Relaxed structures: R-3m TlBiTe2(10-14) on Pnma MgB4(101)

1 cell of TlBiTe2(10-14) on 1 of MgB4(101), with [1-210] along [010]; the film is strained by −2.1% and −3.4% in the plane and +0.3% along its normal. The learned potential PET-MAD placed the film on the substrate, for up to three pairs of terminations. DFT then relaxed up to 6 Å on each side of the interface, with the rest of the substrate held and the rest of the film rigid, and the same atoms of each slab alone.

The interface (80 B, 7 Bi, 20 Mg, 14 Te and 7 Tl atoms), relaxed in r2SCAN+rVV10:
128
Lattice="4.3772 0 0 0 9.1951 0 0 0 57.6" pbc="T T F"
Mg 1.054 3.664 6.911
B 1.095 1.339 6.996
Mg 3.278 8.069 7.02
B 2.468 0.978 7.729
B 4.099 0.983 7.727
B 3.278 4.794 7.683
B 1.091 7.323 7.936
B 2.433 6.303 8.22
B 4.125 6.303 8.225
B 1.093 9.064 8.158
B 0.247 4.694 8.892
B 1.932 4.689 8.879
B 3.283 1.929 9.057
B 3.279 3.665 9.116
B 1.092 6.197 9.447
B 0.256 0.793 9.479
B 1.936 0.791 9.477
Mg 3.284 7.725 10.048
Mg 1.097 2.892 10.324
B 3.284 0.847 10.507
B 1.094 6.79 11.093
Mg 3.286 4.773 11.202
Mg 1.094 9.086 11.609
B 3.283 1.475 12.122
B 2.443 6.842 12.139
B 4.123 6.842 12.139
B 1.094 3.997 12.443
B 1.094 5.732 12.582
B 2.443 2.99 12.69
B 4.123 2.99 12.69
B 0.254 1.376 13.313
B 1.934 1.376 13.313
B 3.283 7.829 13.421
B 3.283 0.369 13.56
B 1.094 2.891 13.881
B 0.254 6.719 13.864
B 1.934 6.719 13.864
Mg 3.283 4.475 14.394
Mg 1.094 8.783 14.785
B 3.283 6.778 14.899
B 1.094 3.532 15.5
Mg 3.283 1.527 15.614
Mg 1.094 5.835 16.005
B 2.443 3.591 16.535
B 4.123 3.591 16.535
B 3.283 7.419 16.518
B 1.094 0.746 16.839
B 1.094 2.482 16.978
B 2.443 8.934 17.086
B 4.123 8.934 17.086
B 0.254 7.32 17.709
B 1.934 7.32 17.709
B 3.283 4.578 17.817
B 3.283 6.313 17.956
B 0.254 3.468 18.26
B 1.934 3.468 18.26
B 1.094 8.835 18.277
Mg 3.283 1.224 18.79
Mg 1.094 5.532 19.181
B 3.283 3.527 19.295
B 1.094 0.281 19.896
Mg 3.283 7.471 20.009
Mg 1.094 2.584 20.401
B 2.443 0.34 20.93
B 4.123 0.34 20.93
B 3.283 4.168 20.914
B 1.094 6.69 21.235
B 1.094 8.426 21.374
B 2.443 5.683 21.482
B 4.123 5.683 21.482
B 0.254 4.069 22.105
B 1.934 4.069 22.105
B 3.283 1.327 22.213
B 3.283 3.062 22.351
B 0.254 0.217 22.656
B 1.934 0.217 22.656
B 1.094 5.584 22.672
Mg 3.282 7.165 23.194
Mg 1.095 2.275 23.583
B 3.283 0.28 23.697
B 1.094 6.22 24.282
Mg 3.284 4.22 24.415
Mg 1.094 8.514 24.811
B 3.283 0.897 25.335
B 2.439 6.281 25.32
B 4.127 6.281 25.32
B 1.094 3.425 25.652
B 1.094 5.168 25.761
B 2.448 2.413 25.9
B 4.118 2.413 25.9
B 0.254 0.776 26.526
B 1.935 0.776 26.526
B 3.283 7.268 26.61
B 3.283 8.993 26.812
B 1.094 2.262 27.01
B 0.266 6.152 27.036
B 1.923 6.152 27.036
Mg 3.283 3.909 27.58
Mg 1.095 8.249 27.948
B 3.283 6.103 27.98
Te 1.094 3.011 29.275
Bi 3.281 5.911 30.266
Te 1.093 7.888 30.777
Tl 3.281 1.226 30.929
Tl 1.084 4.244 33.153
Te 3.272 1.855 34.232
Te 3.273 6.522 34.203
Bi 1.084 8.685 34.296
Te 1.083 8.848 37.277
Bi 3.271 1.846 37.389
Tl 3.271 6.443 37.391
Te 1.083 4.036 37.497
Te 3.271 1.792 40.546
Bi 1.083 3.985 40.658
Tl 1.082 8.583 40.66
Te 3.272 6.175 40.766
Te 1.083 3.931 43.815
Tl 3.271 1.527 43.929
Bi 3.271 6.125 43.927
Te 1.083 8.315 44.035
Te 3.27 5.999 47.123
Te 3.269 1.204 47.26
Tl 1.081 3.617 47.26
Bi 1.08 8.151 47.274
Bi 3.264 1.319 50.228
Te 1.079 8.221 50.321
Tl 3.267 5.807 50.506
Te 1.079 3.4 50.591

The strained slab of R-3m TlBiTe2(10-14) alone (7 Bi, 14 Te and 7 Tl atoms), relaxed in r2SCAN+rVV10:
28
Lattice="4.3772 0 0 0 9.1951 0 0 0 33.6" pbc="T T F"
Te 1.074 4.525 6.837
Tl 3.263 2.128 7.014
Te 1.074 8.877 7.144
Bi 3.262 6.611 7.295
Tl 1.075 4.282 10.13
Te 3.263 6.694 10.249
Bi 1.074 8.955 10.19
Te 3.263 1.911 10.366
Te 1.077 8.811 13.422
Bi 3.266 1.81 13.534
Tl 3.265 6.407 13.537
Te 1.078 4 13.643
Te 3.266 1.756 16.692
Bi 1.077 3.949 16.803
Tl 1.077 8.546 16.806
Te 3.267 6.139 16.912
Te 1.077 3.895 19.961
Tl 3.265 1.49 20.075
Bi 3.266 6.088 20.073
Te 1.078 8.278 20.181
Te 3.265 5.963 23.269
Te 3.264 1.167 23.406
Tl 1.076 3.58 23.406
Bi 1.075 8.114 23.42
Bi 3.259 1.282 26.374
Te 1.074 8.184 26.466
Te 1.074 3.364 26.737
Tl 3.261 5.771 26.651
